Relaxed structures: Cmcm Pd3S(110) on Fddd TiSi2(111)

4 cells of Pd3S(110) on 5 of TiSi2(111), with [1-12] along [2-1-1]; the film is strained by +1.3% and −3.2% in the plane and +1.0% along its normal. The learned potential PET-MAD placed the film on the substrate, for up to three pairs of terminations. DFT then relaxed up to 6 Å on each side of the interface, with the rest of the substrate held and the rest of the film rigid, and the same atoms of each slab alone.

The interface (72 Pd, 24 S, 80 Si and 40 Ti atoms), relaxed in r2SCAN+rVV10:
216
Lattice="5.956 4.729 0 -11.8704 9.4581 0 0 0 40.96" pbc="T T F"
Si -1.162 3.969 6.818
Si 3.594 3.969 6.818
Si -9.476 8.698 6.818
Si -4.719 8.698 6.818
Si 0.037 8.698 6.818
Si 0.135 2.034 7.396
Si -8.179 6.763 7.396
Si -3.422 6.763 7.396
Si 1.334 6.763 7.396
Si -6.979 11.492 7.396
Ti -3.495 4.309 7.741
Ti 1.262 4.31 7.741
Ti -7.052 9.039 7.741
Ti -2.296 9.039 7.741
Ti -5.852 13.768 7.741
Ti -5.877 6.267 8.541
Ti -1.121 6.267 8.541
Ti 3.636 6.267 8.541
Ti -9.434 10.996 8.541
Ti -4.678 10.996 8.541
Si -1.075 3.755 9.152
Si 3.681 3.755 9.152
Si -9.389 8.484 9.152
Si -4.632 8.484 9.152
Si 0.124 8.484 9.152
Si 0.089 0.939 9.883
Si -3.468 5.668 9.883
Si 1.288 5.668 9.883
Si -7.025 10.397 9.883
Si -2.269 10.397 9.883
Si -3.538 3.168 10.155
Si 1.218 3.168 10.155
Si -7.095 7.897 10.155
Si -2.339 7.897 10.155
Si -5.896 12.626 10.155
Si -5.939 5.143 11.129
Si -1.183 5.144 11.129
Si 3.573 5.144 11.129
Si -9.496 9.873 11.129
Si -4.74 9.873 11.129
Ti -1.125 2.582 11.439
Ti -4.682 7.311 11.439
Ti 0.074 7.311 11.439
Ti -8.239 12.04 11.439
Ti -3.483 12.04 11.439
Ti -3.515 4.511 12.346
Ti 1.241 4.511 12.346
Ti -7.072 9.24 12.346
Ti -2.316 9.24 12.346
Ti -5.873 13.969 12.346
Si 1.262 1.989 12.67
Si -7.052 6.718 12.67
Si -2.295 6.718 12.67
Si 2.461 6.718 12.67
Si -5.852 11.447 12.67
Si -1.116 3.903 13.599
Si 3.64 3.903 13.599
Si -9.43 8.632 13.599
Si -4.673 8.632 13.599
Si 0.083 8.632 13.599
Si -1.179 1.402 13.88
Si -4.736 6.131 13.88
Si 0.021 6.131 13.88
Si -8.293 10.86 13.88
Si -3.536 10.86 13.88
Si -3.557 3.315 14.809
Si 1.2 3.315 14.809
Si -7.114 8.044 14.809
Si -2.357 8.044 14.809
Si -5.914 12.773 14.809
Ti -2.337 5.522 15.133
Ti 2.42 5.522 15.133
Ti -10.65 10.251 15.133
Ti -5.894 10.251 15.133
Ti -1.137 10.251 15.133
Ti -1.169 2.698 16.105
Ti -4.71 7.434 16.054
Ti 0.048 7.419 16.065
Ti -8.29 12.165 16.085
Ti -3.538 12.18 16.057
Si -8.263 9.63 16.341
Si -4.693 4.919 16.411
Si 0.052 4.921 16.421
Si 4.823 4.912 16.412
Si -3.488 9.645 16.36
Si 1.229 2.131 17.334
Si -2.313 6.837 17.326
Si -7.06 6.86 17.276
Si -5.851 11.589 17.29
Si 2.429 6.856 17.362
Si -1.163 9.017 17.53
Si -2.38 4.338 17.615
Si 2.361 4.408 17.567
Si -5.914 9.028 17.552
Si -10.694 9.102 17.613
Si -8.22 10.902 18.434
Si -3.562 10.986 18.454
Si -1.164 1.464 18.622
Si -4.756 6.269 18.558
Si 0.008 6.274 18.623
Ti -4.729 3.774 18.933
Ti -0.007 3.751 18.896
Ti -3.516 8.504 18.915
Ti -7.097 13.147 18.876
Ti -8.271 8.461 18.959
Ti -5.934 10.316 19.63
Ti -1.249 10.337 19.565
Si 2.402 3.061 19.665
Ti -2.438 5.694 19.751
Ti 1.147 0.917 19.897
Ti 2.314 5.585 19.907
Si -4.775 12.571 19.878
Si -2.337 3.047 20.022
Si -5.928 7.823 19.997
Si -1.168 7.873 20.099
Si -8.248 10.55 20.979
Si -3.457 10.582 20.988
Si -0.709 4.549 21.302
Si -5.553 4.866 21.31
Si 3.805 4.007 21.592
Pd 1.256 3.302 21.656
Pd -9.441 8.565 21.693
Pd -6.262 11.852 21.667
Pd -3.304 4.292 21.798
Pd -7.123 6.698 21.817
Pd -5.01 9.009 21.837
S 0.163 0.813 22.224
Pd 3.858 6.275 22.203
Pd -1.111 6.732 22.198
S 1.365 6.413 22.372
S -3.366 7.536 22.816
S -7.527 8.853 23.092
Pd -3.634 11.012 23.285
Pd -8.42 11.918 23.268
Pd -0.955 3.859 23.482
Pd -5.391 5.104 23.554
Pd -5.553 13.306 23.89
Pd 1.774 4.771 23.979
Pd 0.928 1.884 24.117
Pd -1.949 8.794 24.088
Pd 2.267 7.644 24.178
Pd -6.204 10.314 24.186
Pd -2.85 5.85 24.262
Pd -7.152 7.144 24.514
Pd 4.289 5.724 24.849
Pd -0.239 6.611 24.848
Pd -4.601 8.103 24.783
Pd -9.001 9.386 24.808
S 2.187 3.144 25.547
S -5.121 11.737 25.548
S -2.316 4.084 25.58
S -0.781 9.983 25.623
Pd -7.423 12.099 26.019
Pd -0.045 3.684 26.132
Pd -3.097 10.678 26.102
Pd -4.539 4.758 26.202
Pd 0.473 0.404 26.513
Pd 1.931 6.195 26.536
Pd -2.502 7.471 26.537
Pd -6.874 8.885 26.547
S -4.788 8.101 27.149
S 4.121 5.707 27.165
S -0.342 6.877 27.16
S -9.244 9.299 27.17
Pd 2.139 3.096 27.846
Pd -2.318 4.278 27.846
Pd -6.775 5.46 27.846
Pd -5.275 11.371 27.846
Pd -0.474 2.215 28.524
Pd 4.732 3.987 28.524
Pd 0.275 5.169 28.524
Pd -4.181 6.352 28.524
Pd -8.638 7.534 28.524
Pd 1.026 8.127 28.524
Pd -3.431 9.309 28.524
Pd -7.888 10.491 28.524
Pd 2.855 6.065 29.223
Pd -1.601 7.248 29.223
Pd -6.058 8.43 29.223
Pd -10.514 9.612 29.223
S 0.9 3.438 29.901
S -3.557 4.62 29.901
S -2.058 10.532 29.901
S -6.514 11.714 29.901
Pd 3.054 2.852 30.493
Pd -1.402 4.034 30.493
Pd -5.859 5.216 30.493
Pd -4.359 11.128 30.493
Pd -0.928 0.772 30.859
Pd 0.572 6.684 30.859
Pd -3.885 7.866 30.859
Pd -8.341 9.048 30.859
S 2.751 6.094 31.569
S -1.706 7.276 31.569
S -6.162 8.458 31.569
S -10.619 9.64 31.569
Pd 0.75 3.461 32.249
Pd -3.706 4.643 32.249
Pd -2.207 10.554 32.249
Pd -6.663 11.736 32.249
Pd -1.894 2.625 32.915
Pd 3.29 4.339 32.894
Pd -1.166 5.521 32.894
Pd -5.623 6.703 32.894
Pd -0.395 8.537 32.915
Pd -4.852 9.719 32.915
Pd -9.308 10.901 32.915
Pd -4.123 12.615 32.894
Pd -0.086 0.52 33.432
Pd 1.414 6.432 33.432
Pd -3.043 7.614 33.432
Pd -7.499 8.796 33.432
S -0.365 3.795 34.206
S -4.821 4.977 34.206
S -3.322 10.889 34.206
S -7.779 12.071 34.206

The strained slab of Cmcm Pd3S(110) alone (72 Pd and 24 S atoms), relaxed in r2SCAN+rVV10:
96
Lattice="5.956 4.729 0 -11.8704 9.4581 0 0 0 25.6" pbc="T T F"
Pd 0.934 2.871 6.776
Pd -3.522 4.053 6.776
Pd -2.023 9.964 6.776
Pd -6.48 11.146 6.775
S 0.124 0.691 7.016
S 1.623 6.603 7.016
S -2.833 7.785 7.015
S -7.29 8.967 7.016
Pd 3.894 6.056 7.105
Pd -0.563 7.237 7.105
Pd -5.02 8.419 7.105
Pd -9.476 9.601 7.105
Pd 3.351 2.687 8.266
Pd -1.105 3.871 8.266
Pd -5.562 5.053 8.266
Pd -4.063 10.963 8.266
Pd 1.57 4.861 8.645
Pd -2.888 6.043 8.645
Pd -7.344 7.225 8.645
Pd -5.844 13.136 8.645
Pd 0.765 1.667 9.101
Pd 2.264 7.578 9.101
Pd -2.191 8.76 9.101
Pd -6.649 9.943 9.101
Pd 4.113 5.488 9.694
Pd -0.344 6.669 9.694
Pd -4.8 7.853 9.694
Pd -9.257 9.034 9.694
S 2.075 3.15 10.193
S -2.382 4.332 10.193
S -6.838 5.514 10.193
S -5.339 11.426 10.193
Pd -0.114 3.777 10.852
Pd -4.57 4.959 10.852
Pd -3.071 10.87 10.852
Pd -7.527 12.053 10.852
Pd 0.332 0.285 11.304
Pd 1.831 6.196 11.304
Pd -2.625 7.379 11.304
Pd -7.082 8.561 11.304
S 3.988 5.744 11.936
S -0.468 6.926 11.936
S -4.925 8.108 11.936
S -9.382 9.29 11.936
Pd 2.048 3.106 12.565
Pd -2.408 4.288 12.565
Pd -6.865 5.471 12.565
Pd -5.365 11.382 12.565
Pd -0.564 2.226 13.243
Pd 4.641 3.998 13.243
Pd 0.185 5.18 13.243
Pd -4.272 6.362 13.243
Pd -8.728 7.545 13.243
Pd 0.935 8.137 13.243
Pd -3.521 9.32 13.243
Pd -7.978 10.502 13.243
Pd 2.765 6.076 13.942
Pd -1.691 7.258 13.942
Pd -6.148 8.441 13.942
Pd -10.605 9.623 13.942
S 0.809 3.449 14.62
S -3.647 4.631 14.62
S -2.148 10.542 14.62
S -6.605 11.725 14.62
Pd 2.964 2.863 15.212
Pd -1.492 4.045 15.212
Pd -5.949 5.227 15.212
Pd -4.45 11.138 15.212
Pd 4.938 5.512 15.578
Pd 0.481 6.694 15.578
Pd -3.975 7.877 15.578
Pd -8.432 9.059 15.578
S 2.66 6.104 16.288
S -1.796 7.287 16.288
S -6.253 8.469 16.288
S -10.709 9.651 16.288
Pd 0.66 3.471 16.968
Pd -3.797 4.653 16.968
Pd -2.297 10.565 16.968
Pd -6.754 11.747 16.968
Pd -1.985 2.636 17.634
Pd 3.2 4.35 17.613
Pd -1.257 5.532 17.613
Pd -5.713 6.714 17.613
Pd -0.485 8.547 17.634
Pd -4.942 9.73 17.634
Pd -9.399 10.912 17.634
Pd -4.214 12.625 17.613
Pd -0.176 0.531 18.151
Pd 1.324 6.442 18.151
Pd -3.133 7.625 18.151
Pd -7.59 8.807 18.151
S -0.455 3.806 18.925
S -4.912 4.988 18.925
S -3.412 10.899 18.925
S -7.869 12.081 18.925

The interface (72 Pd, 24 S, 80 Si and 40 Ti atoms), relaxed in r2SCAN+rVV10:
216
Lattice="5.956 4.729 0 -11.8704 9.4581 0 0 0 40.32" pbc="T T F"
Si -1.162 3.969 6.638
Si 3.594 3.969 6.638
Si -9.476 8.698 6.638
Si -4.719 8.698 6.638
Si 0.037 8.698 6.638
Si 0.135 2.034 7.217
Si -8.179 6.763 7.217
Si -3.422 6.763 7.217
Si 1.334 6.763 7.217
Si -6.979 11.492 7.217
Ti -3.495 4.309 7.561
Ti 1.262 4.31 7.561
Ti -7.052 9.039 7.561
Ti -2.296 9.039 7.561
Ti -5.852 13.768 7.561
Ti -5.877 6.267 8.362
Ti -1.121 6.267 8.362
Ti 3.636 6.267 8.362
Ti -9.434 10.996 8.362
Ti -4.678 10.996 8.362
Si -1.075 3.755 8.973
Si 3.681 3.755 8.973
Si -9.389 8.484 8.973
Si -4.632 8.484 8.973
Si 0.124 8.484 8.973
Si 0.089 0.939 9.704
Si -3.468 5.668 9.704
Si 1.288 5.668 9.704
Si -7.025 10.397 9.704
Si -2.269 10.397 9.704
Si -3.538 3.168 9.976
Si 1.218 3.168 9.976
Si -7.095 7.897 9.976
Si -2.339 7.897 9.976
Si -5.896 12.626 9.976
Si -5.939 5.143 10.95
Si -1.183 5.144 10.95
Si 3.573 5.144 10.95
Si -9.496 9.873 10.95
Si -4.74 9.873 10.95
Ti -1.125 2.582 11.259
Ti -4.682 7.311 11.259
Ti 0.074 7.311 11.259
Ti -8.239 12.04 11.259
Ti -3.483 12.04 11.259
Ti -3.515 4.511 12.166
Ti 1.241 4.511 12.166
Ti -7.072 9.24 12.166
Ti -2.316 9.24 12.166
Ti -5.873 13.969 12.166
Si 1.262 1.989 12.49
Si -7.052 6.718 12.49
Si -2.295 6.718 12.49
Si 2.461 6.718 12.49
Si -5.852 11.447 12.49
Si -1.116 3.903 13.419
Si 3.64 3.903 13.419
Si -9.43 8.632 13.419
Si -4.673 8.632 13.419
Si 0.083 8.632 13.419
Si -1.179 1.402 13.7
Si -4.736 6.131 13.7
Si 0.021 6.131 13.7
Si -8.293 10.86 13.7
Si -3.536 10.86 13.7
Si -3.557 3.315 14.629
Si 1.2 3.315 14.629
Si -7.114 8.044 14.629
Si -2.357 8.044 14.629
Si -5.914 12.773 14.629
Ti -2.337 5.522 14.953
Ti 2.42 5.522 14.953
Ti -10.65 10.251 14.953
Ti -5.894 10.251 14.953
Ti -1.137 10.251 14.953
Ti -1.16 2.696 15.895
Ti -4.722 7.443 15.894
Ti 0.035 7.446 15.874
Ti -8.285 12.163 15.923
Ti -3.522 12.167 15.913
Si -4.698 4.922 16.18
Si 0.054 4.916 16.187
Si 4.807 4.916 16.22
Si -8.253 9.639 16.212
Si -3.49 9.634 16.173
Si -7.058 6.86 17.148
Si -2.311 6.873 17.109
Si 2.441 6.853 17.094
Si 1.236 2.138 17.157
Si -5.843 11.579 17.156
Si -2.389 4.367 17.331
Si 2.346 4.379 17.412
Si -10.737 9.109 17.395
Si -5.937 9.066 17.408
Si -1.172 9.123 17.399
Si -4.683 6.222 18.322
Si 0.04 6.2 18.295
Si -3.492 10.919 18.275
Si -1.183 1.469 18.392
Si -8.36 10.923 18.364
Ti 1.214 8.468 18.598
Ti -0.031 3.732 18.698
Ti -3.528 8.449 18.689
Ti -7.128 13.147 18.75
Ti -8.262 8.429 18.788
Ti -2.301 5.609 19.512
Si -2.455 3.136 19.563
Ti 2.284 5.732 19.631
Si -1.19 7.793 19.57
Ti -5.976 10.363 19.578
Si -4.733 12.645 19.599
Ti 1.091 0.987 19.671
Si 2.296 3.231 19.702
Ti -6.931 5.522 19.773
Si -5.7 7.812 19.858
Pd -3.416 10.965 20.692
Si -4.318 5.039 20.856
Pd -8.228 10.911 20.861
Si -3.476 7.314 21.037
Si 0.231 5.315 21.077
Pd 0.409 7.856 21.231
Si -6.36 13.398 21.186
Si -7.677 7.985 21.262
Pd -1.453 3.783 21.539
Pd 3.243 4.095 21.732
S 3.273 6.505 21.771
Pd -9.901 8.797 21.803
S 1.195 1.949 21.926
S -5.485 10.287 21.907
Pd -5.633 6.754 22.101
S -1.74 9.494 22.074
Pd -1.573 6.33 22.316
Pd -6.65 11.992 23.046
Pd -3.734 4.778 23.146
Pd -0.248 0.624 23.174
Pd 0.678 3.777 23.219
Pd 1.473 6.465 23.193
Pd -3.272 8.172 23.235
Pd -7.194 9.2 23.166
Pd -2.343 11.315 23.306
Pd -0.385 8.741 23.822
Pd -9.319 11.01 23.78
Pd -1.932 2.632 23.986
Pd -4.72 10.277 24.098
S -4.297 6.601 24.631
S 4.548 4.021 24.714
S 0.125 5.464 24.712
S -8.636 8.32 24.766
Pd -2.064 6.09 25.093
Pd -4.975 13.189 25.117
Pd 2.433 4.872 25.219
Pd -6.433 7.341 25.196
Pd 0.423 2.186 25.538
Pd -4.061 3.413 25.581
Pd -2.44 9.471 25.571
Pd -7.022 10.682 25.613
S -0.232 8.802 26.244
S -9.215 11.198 26.241
S -1.715 2.878 26.271
S -4.611 9.988 26.329
Pd 4.696 4.34 26.949
Pd 0.24 5.523 26.949
Pd -4.217 6.705 26.949
Pd -8.673 7.887 26.949
Pd 2.103 3.449 27.627
Pd -2.353 4.631 27.627
Pd -6.81 5.813 27.627
Pd 2.852 6.403 27.627
Pd -1.604 7.585 27.627
Pd -6.061 8.767 27.627
Pd -10.517 9.95 27.627
Pd -5.311 11.725 27.627
Pd -0.495 2.555 28.299
Pd 1.004 8.466 28.299
Pd -3.452 9.649 28.299
Pd -7.909 10.831 28.299
S 1.496 5.176 28.982
S -2.961 6.358 28.982
S -7.418 7.541 28.982
S -5.918 13.452 28.982
Pd 3.813 4.601 29.592
Pd -0.643 5.784 29.592
Pd -5.1 6.966 29.592
Pd -9.557 8.148 29.592
Pd 1.746 1.937 29.99
Pd -2.71 3.119 29.99
Pd -1.211 9.03 29.99
Pd -5.668 10.212 29.99
S -0.472 2.556 30.65
S 1.028 8.467 30.65
S -3.429 9.65 30.65
S -7.886 10.832 30.65
Pd 1.63 5.188 31.22
Pd -2.827 6.37 31.22
Pd -7.283 7.552 31.22
Pd -5.784 13.464 31.22
Pd 3.466 3.131 32.005
Pd -0.991 4.313 32.005
Pd -5.448 5.496 32.005
Pd -3.948 11.407 32.005
Pd 4.212 6.04 32.066
Pd -0.245 7.222 32.066
Pd -4.702 8.404 32.066
Pd -9.158 9.587 32.066
Pd 0.875 2.272 32.572
Pd -3.582 3.454 32.572
Pd -2.083 9.365 32.572
Pd -6.539 10.547 32.572
S 3.265 4.702 33.711
S -1.192 5.884 33.711
S -5.649 7.066 33.711
S -10.105 8.248 33.711
Pd 1.066 5.243 33.773
Pd -3.39 6.425 33.773
Pd -7.847 7.608 33.773
Pd -6.348 13.519 33.773

The strained slab of Cmcm Pd3S(110) alone (72 Pd and 24 S atoms), relaxed in r2SCAN+rVV10:
96
Lattice="5.956 4.729 0 -11.8704 9.4581 0 0 0 25.6" pbc="T T F"
Pd -1.051 2.73 6.62
Pd 0.452 8.66 6.619
Pd -4.006 9.83 6.616
Pd -8.466 10.993 6.618
S 1.231 2.132 6.882
S -3.226 3.32 6.88
S -1.728 9.229 6.88
S -6.184 10.406 6.883
Pd 3.391 4.7 7.896
Pd -1.066 5.872 7.896
Pd -5.523 7.043 7.895
Pd -9.979 8.236 7.895
Pd 0.074 0.862 8.428
Pd 0.814 3.784 8.447
Pd 1.57 6.778 8.422
Pd -2.885 7.957 8.423
Pd -7.338 9.135 8.429
Pd -2.148 10.877 8.449
Pd -6.606 12.06 8.443
Pd -3.642 4.965 8.452
Pd -1.802 2.909 9.18
Pd -0.303 8.824 9.179
Pd -4.76 10.006 9.177
Pd -9.215 11.184 9.178
S 4.684 4.351 9.78
S 0.23 5.535 9.779
S -4.227 6.718 9.781
S -8.686 7.898 9.782
Pd 2.469 4.947 10.483
Pd -1.986 6.129 10.483
Pd -6.443 7.307 10.483
Pd -4.946 13.218 10.483
Pd 0.482 2.304 10.814
Pd -3.977 3.482 10.815
Pd -2.478 9.395 10.814
Pd -6.932 10.581 10.813
S -1.667 2.9 11.452
S -0.169 8.811 11.452
S -4.626 9.994 11.451
S -9.082 11.176 11.452
Pd 4.744 4.349 12.129
Pd 0.287 5.531 12.129
Pd -4.169 6.714 12.129
Pd -8.626 7.896 12.129
Pd 2.151 3.458 12.807
Pd -2.306 4.64 12.807
Pd -6.762 5.822 12.807
Pd 2.9 6.412 12.806
Pd -1.557 7.594 12.806
Pd -6.013 8.776 12.806
Pd -10.47 9.958 12.806
Pd -5.263 11.733 12.807
Pd -0.448 2.564 13.479
Pd 1.052 8.475 13.479
Pd -3.405 9.657 13.479
Pd -7.861 10.84 13.479
S 1.543 5.185 14.161
S -2.913 6.367 14.161
S -7.37 7.55 14.161
S -5.871 13.461 14.161
Pd 3.861 4.61 14.772
Pd -0.596 5.792 14.772
Pd -5.052 6.975 14.772
Pd -9.509 8.157 14.772
Pd 1.794 1.945 15.17
Pd -2.663 3.128 15.17
Pd -1.163 9.039 15.17
Pd -5.62 10.221 15.17
S -0.424 2.565 15.829
S 1.075 8.476 15.829
S -3.381 9.659 15.829
S -7.838 10.841 15.829
Pd 1.677 5.197 16.4
Pd -2.779 6.379 16.4
Pd -7.236 7.561 16.4
Pd -5.736 13.473 16.4
Pd 3.513 3.14 17.184
Pd -0.943 4.322 17.184
Pd -5.4 5.504 17.184
Pd 4.259 6.049 17.245
Pd -0.197 7.231 17.245
Pd -4.654 8.413 17.245
Pd -9.111 9.595 17.245
Pd -3.901 11.416 17.184
Pd 0.922 2.281 17.751
Pd -3.534 3.463 17.751
Pd -2.035 9.374 17.751
Pd -6.492 10.556 17.751
S 3.312 4.711 18.89
S -1.144 5.893 18.89
S -5.601 7.075 18.89
S -10.058 8.257 18.89
Pd 1.114 5.252 18.952
Pd -3.343 6.434 18.952
Pd -7.799 7.616 18.952
Pd -6.3 13.528 18.952

The interface (72 Pd, 24 S, 80 Si and 40 Ti atoms), relaxed in r2SCAN+rVV10:
216
Lattice="5.956 4.729 0 -11.8704 9.4581 0 0 0 40.32" pbc="T T F"
Si -1.162 3.969 6.717
Si 3.594 3.969 6.717
Si -9.476 8.698 6.717
Si -4.719 8.698 6.717
Si 0.037 8.698 6.717
Si 0.135 2.034 7.295
Si -8.179 6.763 7.295
Si -3.422 6.763 7.295
Si 1.334 6.763 7.295
Si -6.979 11.492 7.295
Ti -3.495 4.309 7.64
Ti 1.262 4.31 7.64
Ti -7.052 9.039 7.64
Ti -2.296 9.039 7.64
Ti -5.852 13.768 7.64
Ti -5.877 6.267 8.44
Ti -1.121 6.267 8.44
Ti 3.636 6.267 8.44
Ti -9.434 10.996 8.44
Ti -4.678 10.996 8.44
Si -1.075 3.755 9.051
Si 3.681 3.755 9.051
Si -9.389 8.484 9.051
Si -4.632 8.484 9.051
Si 0.124 8.484 9.051
Si 0.089 0.939 9.782
Si -3.468 5.668 9.782
Si 1.288 5.668 9.782
Si -7.025 10.397 9.782
Si -2.269 10.397 9.782
Si -3.538 3.168 10.054
Si 1.218 3.168 10.054
Si -7.095 7.897 10.054
Si -2.339 7.897 10.054
Si -5.896 12.626 10.054
Si -5.939 5.143 11.028
Si -1.183 5.144 11.028
Si 3.573 5.144 11.028
Si -9.496 9.873 11.028
Si -4.74 9.873 11.028
Ti -1.125 2.582 11.338
Ti -4.682 7.311 11.338
Ti 0.074 7.311 11.338
Ti -8.239 12.04 11.338
Ti -3.483 12.04 11.338
Ti -3.515 4.511 12.244
Ti 1.241 4.511 12.244
Ti -7.072 9.24 12.244
Ti -2.316 9.24 12.244
Ti -5.873 13.969 12.244
Si 1.262 1.989 12.569
Si -7.052 6.718 12.569
Si -2.295 6.718 12.569
Si 2.461 6.718 12.569
Si -5.852 11.447 12.569
Si -1.116 3.903 13.498
Si 3.64 3.903 13.498
Si -9.43 8.632 13.498
Si -4.673 8.632 13.498
Si 0.083 8.632 13.498
Si -1.179 1.402 13.778
Si -4.736 6.131 13.778
Si 0.021 6.131 13.778
Si -8.293 10.86 13.778
Si -3.536 10.86 13.778
Si -3.557 3.315 14.707
Si 1.2 3.315 14.707
Si -7.114 8.044 14.707
Si -2.357 8.044 14.707
Si -5.914 12.773 14.707
Ti -2.337 5.522 15.032
Ti 2.42 5.522 15.032
Ti -10.65 10.251 15.032
Ti -5.894 10.251 15.032
Ti -1.137 10.251 15.032
Ti -1.171 2.719 15.981
Ti -4.709 7.425 15.952
Ti 0.038 7.426 15.96
Ti -8.283 12.175 15.986
Ti -3.52 12.162 15.978
Si -4.705 4.888 16.211
Si 0.086 4.911 16.296
Si 4.801 4.933 16.301
Si -3.479 9.634 16.283
Si -8.266 9.652 16.277
Si 1.227 2.125 17.229
Si -2.263 6.844 17.214
Si -7.076 6.855 17.185
Si -5.867 11.607 17.209
Si 2.455 6.865 17.256
Si -5.945 9.14 17.371
Si -2.35 4.355 17.534
Si 2.369 4.351 17.535
Si -10.705 9.092 17.465
Si -1.156 9.052 17.495
Si -4.607 6.18 18.234
Si -1.191 1.53 18.438
Si 0.01 6.251 18.381
Si -3.582 10.906 18.381
Si -8.327 10.966 18.412
Ti 0.058 3.744 18.819
Ti -8.342 8.425 18.807
Ti -3.499 8.412 18.816
Ti -7.11 13.194 18.784
Ti -4.662 3.737 18.944
Si -5.931 7.883 19.465
Ti -7.144 5.735 19.581
Ti -5.931 10.316 19.628
Ti 2.343 5.698 19.729
Ti -10.703 10.263 19.737
Ti -2.275 5.665 19.767
Si -4.799 12.498 19.845
Si -1.102 7.946 19.987
Si -2.08 3.083 20.118
Si 2.434 3.071 20.087
Si -4.741 6.055 20.585
Si -8.208 9.971 20.791
Si 4.642 5.033 20.976
S 0.862 7.205 21.137
Si 0.382 4.823 21.219
S -8.26 7.16 21.196
Si -4.756 8.665 21.429
Pd -2.508 9.37 21.442
Pd -7.283 12.032 21.454
Pd 0.31 2.484 21.589
Pd -3.678 4.334 21.761
Pd -4.587 11.184 21.912
S -10.835 9.016 22.001
S -2.317 6.429 22.156
Pd -2.302 1.984 22.257
Pd 2.454 4.138 22.284
Pd -6.126 6.525 22.404
Pd -6.659 9.469 22.525
Pd -9.355 10.51 22.825
Pd -1.143 4.608 22.976
Pd -0.843 8.026 23.067
Pd 5.164 4.551 23.332
Pd 1.1 6.297 23.424
Pd -3.73 7.984 23.433
Pd -8.511 7.763 23.516
S -5.559 4.905 24.142
S 3.35 2.713 24.206
S -4.176 10.286 24.236
S -1.413 2.758 24.361
Pd 0.959 2.734 24.53
Pd -3.475 3.872 24.577
Pd -6.339 11.189 24.62
Pd -1.882 10.03 24.69
Pd -6.038 7.815 25.041
Pd -10.403 9.117 25.047
Pd 3.116 5.507 25.069
Pd -1.5 6.46 25.162
S 0.697 6.013 25.744
S 5.221 4.82 25.82
S -3.79 7.219 25.794
S -8.258 8.412 25.762
Pd -5.688 4.611 26.444
Pd -1.253 3.413 26.508
Pd -4.218 10.49 26.502
Pd -8.678 11.728 26.453
Pd 0.577 1.353 27.123
Pd 1.326 4.307 27.123
Pd -3.13 5.489 27.123
Pd -7.587 6.672 27.123
Pd 2.077 7.264 27.123
Pd -2.38 8.447 27.123
Pd -6.837 9.629 27.123
Pd -6.087 12.583 27.123
Pd 3.925 5.201 27.795
Pd -0.532 6.383 27.795
Pd -4.988 7.565 27.795
Pd -9.445 8.748 27.795
S 1.953 2.576 28.486
S -2.504 3.758 28.486
S -1.004 9.669 28.486
S -5.461 10.851 28.486
Pd -0.399 3.049 29.073
Pd -4.855 4.231 29.073
Pd -3.356 10.142 29.073
Pd -7.813 11.325 29.073
Pd 1.708 5.905 29.522
Pd -2.748 7.088 29.522
Pd -7.205 8.27 29.522
Pd -11.662 9.452 29.522
S 3.926 5.23 30.179
S -0.531 6.412 30.179
S -4.987 7.595 30.179
S -9.444 8.777 30.179
Pd 1.735 2.338 30.712
Pd -2.722 3.52 30.712
Pd -1.222 9.432 30.712
Pd -5.679 10.614 30.712
Pd -0.08 4.481 31.29
Pd -4.537 5.663 31.29
Pd -3.037 11.575 31.29
Pd -7.494 12.757 31.29
Pd -0.803 1.711 31.738
Pd 0.697 7.622 31.738
Pd -3.76 8.804 31.738
Pd -8.217 9.987 31.738
Pd 2.559 5.353 32.097
Pd -1.898 6.535 32.097
Pd -6.354 7.717 32.097
Pd -10.811 8.899 32.097
Pd 2.211 2.684 33.298
Pd -2.246 3.866 33.298
Pd -0.747 9.778 33.298
Pd -5.203 10.96 33.298
S 0.004 3.266 33.36
S -4.452 4.448 33.36
S -2.953 10.36 33.36
S -7.409 11.542 33.36
Pd 4.812 4.359 33.697
Pd 0.356 5.541 33.697
Pd -4.101 6.724 33.697
Pd -8.557 7.906 33.697
